Relaxed crystal structures

LaVN3 (P1), relaxed in r2SCAN:
{"group": "P1", "cell": {"a": 3.616, "b": 5.977, "c": 6.25, "alpha": 106.29, "beta": 96, "gamma": 91}, "sites": [["La", "1a", 0, 0, 0], ["La", "1a", 0.0647, 0.5448, 0.4575], ["V", "1a", 0.5254, 0.5002, 0.9764], ["V", "1a", 0.5897, 0.0312, 0.479], ["N", "1a", -0.0029, 0.4365, 0.036], ["N", "1a", 0.1209, 0.048, 0.6126], ["N", "1a", 0.4158, 0.1611, 0.7761], ["N", "1a", 0.5198, 0.6774, 0.8028], ["N", "1a", 0.5505, 0.7415, 0.2881], ["N", "1a", 0.5533, 0.2165, 0.3125]]}
